Relaxed structures: Fm-3m Al(100) on P4/mmm MnPt(001)

10 cells of Al(100) on 5 of MnPt(001), with [021] along [1-30]; the film is strained by +0.5% and +0.5% in the plane and −0.4% along its normal. The learned potential PET-MAD placed the film on the substrate, for up to three pairs of terminations. DFT then relaxed up to 6 Å on each side of the interface, with the rest of the substrate held and the rest of the film rigid, and the same atoms of each slab alone.

The interface (Al60Mn40Pt40), relaxed in r2SCAN+rVV10:
140
Lattice="3.9959 7.9918 0 -7.9918 3.9959 0 0 0 38.4" pbc="T T F"
Pt -3.996 1.998 6.724
Pt 0 1.998 6.724
Pt -5.994 3.996 6.724
Pt -1.998 3.996 6.724
Pt 1.998 3.996 6.724
Pt -3.996 5.994 6.724
Pt 0 5.994 6.724
Pt -1.998 7.992 6.724
Pt 1.998 7.992 6.724
Pt -3.996 9.99 6.724
Mn 0 0 8.549
Mn -1.998 1.998 8.549
Mn -3.996 3.996 8.549
Mn 0 3.996 8.549
Mn -5.994 5.994 8.549
Mn -1.998 5.994 8.549
Mn 1.998 5.994 8.549
Mn -3.996 7.992 8.549
Mn 0 7.992 8.549
Mn -1.998 9.99 8.549
Pt -3.996 1.998 10.373
Pt 0 1.998 10.373
Pt -5.994 3.996 10.373
Pt -1.998 3.996 10.373
Pt 1.998 3.996 10.373
Pt -3.996 5.994 10.373
Pt 0 5.994 10.373
Pt -1.998 7.992 10.373
Pt 1.998 7.992 10.373
Pt -3.996 9.99 10.373
Mn 0 0 12.197
Mn -1.998 1.998 12.197
Mn -3.996 3.996 12.197
Mn 0 3.996 12.197
Mn -5.994 5.994 12.197
Mn -1.998 5.994 12.197
Mn 1.998 5.994 12.197
Mn -3.996 7.992 12.197
Mn 0 7.992 12.197
Mn -1.998 9.99 12.197
Pt -3.996 1.998 14.022
Pt 0 1.998 14.022
Pt -5.994 3.996 14.022
Pt -1.998 3.996 14.022
Pt 1.998 3.996 14.022
Pt -3.996 5.994 14.022
Pt 0 5.994 14.022
Pt -1.998 7.992 14.022
Pt 1.998 7.992 14.022
Pt -3.996 9.99 14.022
Mn -1.995 1.997 15.841
Mn -3.999 3.997 15.841
Mn 0 3.996 15.846
Mn -5.993 5.997 15.841
Mn -1.999 5.991 15.841
Mn 1.995 5.995 15.841
Mn -3.993 7.991 15.841
Mn 0.001 7.995 15.841
Mn 3.995 7.989 15.841
Mn -1.998 9.99 15.846
Pt -3.989 1.999 17.673
Pt 0.001 1.992 17.673
Pt -5.995 4.003 17.673
Pt -2.004 3.995 17.673
Pt -3.995 5.994 17.67
Pt -0.001 6 17.673
Pt -5.987 7.993 17.673
Pt -1.997 7.986 17.673
Pt 1.998 7.992 17.67
Pt -4.002 9.989 17.673
Mn -0.001 3.997 19.44
Mn -1.999 9.991 19.44
Mn -1.994 1.975 19.479
Mn -3.999 4.021 19.479
Mn -5.969 5.998 19.478
Mn -2.021 5.99 19.479
Mn 1.995 6.019 19.479
Mn -3.992 7.969 19.479
Mn 0.025 7.996 19.478
Mn 3.973 7.988 19.479
Al -4.016 2.028 21.279
Al 0.031 2.02 21.279
Al -6.023 3.978 21.283
Al -1.979 3.966 21.283
Al 1.978 4.026 21.279
Al -0.029 5.976 21.283
Al -1.967 8.014 21.28
Al -3.977 9.96 21.283
Al -3.994 5.997 21.52
Al 2 7.995 21.52
Al 0.007 4.014 23.431
Al -1.991 10.008 23.432
Al -0.402 1.192 23.72
Al -3.16 1.613 23.716
Al -2.818 4.428 23.719
Al -5.58 4.845 23.715
Al 3.176 6.425 23.719
Al 0.414 6.843 23.715
Al -2.4 7.186 23.721
Al -5.158 7.607 23.716
Al 1.188 2.441 25.624
Al -1.571 2.84 25.625
Al -4.408 3.202 25.624
Al -7.166 3.6 25.625
Al 1.586 5.2 25.624
Al -1.172 5.598 25.625
Al -0.809 8.435 25.625
Al -3.569 8.833 25.626
Al -3.99 6.018 25.704
Al 2.004 8.015 25.704
Al -0.392 1.223 27.639
Al -3.189 1.622 27.639
Al 0.007 4.02 27.639
Al -2.79 4.42 27.639
Al -5.587 4.819 27.639
Al 3.204 6.417 27.639
Al 0.407 6.817 27.639
Al -2.39 7.217 27.639
Al -5.187 7.616 27.639
Al -1.99 10.014 27.639
Al 1.204 2.42 29.645
Al -1.593 2.82 29.645
Al -4.39 3.22 29.645
Al -7.187 3.619 29.645
Al 1.604 5.218 29.645
Al -1.193 5.617 29.645
Al -3.99 6.017 29.645
Al 2.004 8.015 29.645
Al -0.794 8.414 29.645
Al -3.591 8.814 29.645
Al -0.394 1.22 31.668
Al -3.191 1.619 31.668
Al 0.006 4.017 31.668
Al -2.792 4.416 31.668
Al -5.589 4.816 31.668
Al 3.202 6.414 31.668
Al 0.405 6.814 31.668
Al -2.392 7.213 31.668
Al -5.189 7.613 31.668
Al -1.992 10.011 31.668

The strained slab of Fm-3m Al(100) alone (Al60), relaxed in r2SCAN+rVV10:
60
Lattice="3.9959 7.9918 0 -7.9918 3.9959 0 0 0 24" pbc="T T F"
Al 1.209 2.424 7.069
Al -1.589 2.824 7.069
Al -4.386 3.223 7.069
Al -7.183 3.623 7.069
Al 1.608 5.221 7.069
Al -1.189 5.621 7.069
Al -3.986 6.021 7.069
Al 2.008 8.018 7.069
Al -0.789 8.418 7.069
Al -3.587 8.818 7.069
Al -0.39 1.226 9.034
Al -3.187 1.625 9.034
Al 0.01 4.023 9.034
Al -2.787 4.422 9.034
Al -5.584 4.822 9.034
Al 3.207 6.42 9.034
Al 0.41 6.82 9.034
Al -2.388 7.22 9.034
Al -5.185 7.619 9.034
Al -1.988 10.017 9.034
Al 1.209 2.425 11.044
Al -1.588 2.824 11.044
Al -4.386 3.224 11.044
Al -7.183 3.623 11.044
Al 1.608 5.222 11.044
Al -1.189 5.622 11.044
Al -3.986 6.021 11.044
Al 2.008 8.019 11.044
Al -0.789 8.419 11.044
Al -3.586 8.818 11.044
Al -0.39 1.226 13.007
Al -3.187 1.626 13.007
Al 0.01 4.023 13.007
Al -2.787 4.423 13.007
Al -5.584 4.823 13.007
Al 3.207 6.421 13.007
Al 0.41 6.821 13.007
Al -2.387 7.22 13.007
Al -5.185 7.62 13.007
Al -1.988 10.017 13.007
Al 1.207 2.424 15.014
Al -1.59 2.824 15.014
Al -4.387 3.223 15.014
Al -7.184 3.623 15.014
Al 1.607 5.221 15.014
Al -1.19 5.621 15.014
Al -3.988 6.02 15.014
Al 2.006 8.018 15.014
Al -0.791 8.418 15.014
Al -3.588 8.817 15.014
Al -0.391 1.223 17.036
Al -3.188 1.623 17.036
Al 0.008 4.02 17.036
Al -2.789 4.42 17.036
Al -5.586 4.819 17.036
Al 3.205 6.418 17.036
Al 0.408 6.817 17.036
Al -2.389 7.217 17.036
Al -5.186 7.617 17.036
Al -1.99 10.014 17.036

The interface (Al60Mn40Pt40), relaxed in r2SCAN+rVV10:
140
Lattice="3.9959 7.9918 0 -7.9918 3.9959 0 0 0 38.4" pbc="T T F"
Mn 0 0 6.79
Mn -1.998 1.998 6.79
Mn -3.996 3.996 6.79
Mn 0 3.996 6.79
Mn -5.994 5.994 6.79
Mn -1.998 5.994 6.79
Mn 1.998 5.994 6.79
Mn -3.996 7.992 6.79
Mn 0 7.992 6.79
Mn -1.998 9.99 6.79
Pt -3.996 1.998 8.614
Pt 0 1.998 8.614
Pt -5.994 3.996 8.614
Pt -1.998 3.996 8.614
Pt 1.998 3.996 8.614
Pt -3.996 5.994 8.614
Pt 0 5.994 8.614
Pt -1.998 7.992 8.614
Pt 1.998 7.992 8.614
Pt -3.996 9.99 8.614
Mn 0 0 10.438
Mn -1.998 1.998 10.438
Mn -3.996 3.996 10.438
Mn 0 3.996 10.438
Mn -5.994 5.994 10.438
Mn -1.998 5.994 10.438
Mn 1.998 5.994 10.438
Mn -3.996 7.992 10.438
Mn 0 7.992 10.438
Mn -1.998 9.99 10.438
Pt -3.996 1.998 12.263
Pt 0 1.998 12.263
Pt -5.994 3.996 12.263
Pt -1.998 3.996 12.263
Pt 1.998 3.996 12.263
Pt -3.996 5.994 12.263
Pt 0 5.994 12.263
Pt -1.998 7.992 12.263
Pt 1.998 7.992 12.263
Pt -3.996 9.99 12.263
Mn 0 0 14.087
Mn -1.998 1.998 14.087
Mn -3.996 3.996 14.087
Mn 0 3.996 14.087
Mn -5.994 5.994 14.087
Mn -1.998 5.994 14.087
Mn 1.998 5.994 14.087
Mn -3.996 7.992 14.087
Mn 0 7.992 14.087
Mn -1.998 9.99 14.087
Pt 0.005 1.998 15.904
Pt -5.998 3.997 15.904
Pt -1.999 4.003 15.919
Pt -3.995 5.994 15.919
Pt -0.004 5.995 15.904
Pt -5.992 7.987 15.919
Pt -1.993 7.992 15.904
Pt 1.999 7.992 15.919
Pt -3.997 9.996 15.919
Pt 0.002 9.985 15.919
Mn -1.955 2.006 17.709
Mn -4.037 3.991 17.711
Mn 0.001 3.998 17.739
Mn 1.957 5.989 17.711
Mn -3.953 8 17.709
Mn -1.997 9.992 17.739
Mn -7.966 4.026 17.762
Mn -6.015 5.964 17.76
Mn -1.972 6.024 17.762
Mn -0.021 7.962 17.76
Pt -3.956 2.008 19.501
Pt -2.036 3.986 19.504
Pt -3.994 5.998 19.478
Pt -5.954 8.003 19.502
Pt 2 7.996 19.479
Pt -4.034 9.98 19.503
Pt 0.027 2.055 19.686
Pt -6.013 3.939 19.703
Pt -0.019 5.937 19.702
Pt -1.971 8.049 19.686
Al -1.944 1.719 21.255
Al -4.03 4.31 21.267
Al 1.965 6.305 21.265
Al -3.941 7.71 21.257
Al 1.304 3.675 21.746
Al -1.267 4.367 21.729
Al -6.977 5.021 21.712
Al -0.981 7.021 21.712
Al -0.694 9.671 21.747
Al -3.265 10.358 21.729
Al -2.979 3.021 23.513
Al -2.64 5.825 23.508
Al -5.307 6.205 23.507
Al 3.353 7.821 23.509
Al 0.687 8.204 23.507
Al -4.977 9.014 23.513
Al -0.271 2.569 23.574
Al -5.696 3.47 23.579
Al 0.299 5.468 23.578
Al -2.268 8.563 23.575
Al 1.425 3.793 25.517
Al -1.387 4.243 25.521
Al -6.974 5.019 25.541
Al -0.98 7.017 25.541
Al -0.572 9.788 25.517
Al -3.385 10.237 25.522
Al -1.805 1.419 25.562
Al -4.151 4.619 25.561
Al 1.843 6.617 25.561
Al -3.803 7.413 25.562
Al -0.18 2.62 27.518
Al -2.978 3.02 27.518
Al -5.775 3.419 27.518
Al 0.219 5.417 27.518
Al -2.578 5.817 27.518
Al -5.375 6.216 27.518
Al 3.416 7.815 27.518
Al 0.619 8.214 27.518
Al -2.178 8.614 27.518
Al -4.976 9.014 27.518
Al -1.781 1.42 29.524
Al 1.416 3.818 29.524
Al -1.381 4.217 29.524
Al -4.178 4.617 29.524
Al -6.975 5.016 29.524
Al 1.816 6.615 29.524
Al -0.982 7.014 29.524
Al -3.779 7.414 29.524
Al -0.582 9.812 29.524
Al -3.379 10.211 29.524
Al -0.182 2.617 31.547
Al -2.979 3.016 31.547
Al -5.777 3.416 31.547
Al 0.217 5.414 31.547
Al -2.58 5.814 31.547
Al -5.377 6.213 31.547
Al 3.414 7.812 31.547
Al 0.617 8.211 31.547
Al -2.18 8.611 31.547
Al -4.977 9.01 31.547
